Relaxed crystal structures

Hf2ZrN4 (Fd-3m), relaxed in r2SCAN:
{"group": "Fd-3m", "origin": 2, "cell": {"a": 9.073}, "sites": [["Zr", "8a", 0.125, 0.125, 0.125], ["Hf", "16d", 0.5, 0.5, 0.5], ["N", "32e", 0.2585, 0.2585, 0.2585]]}
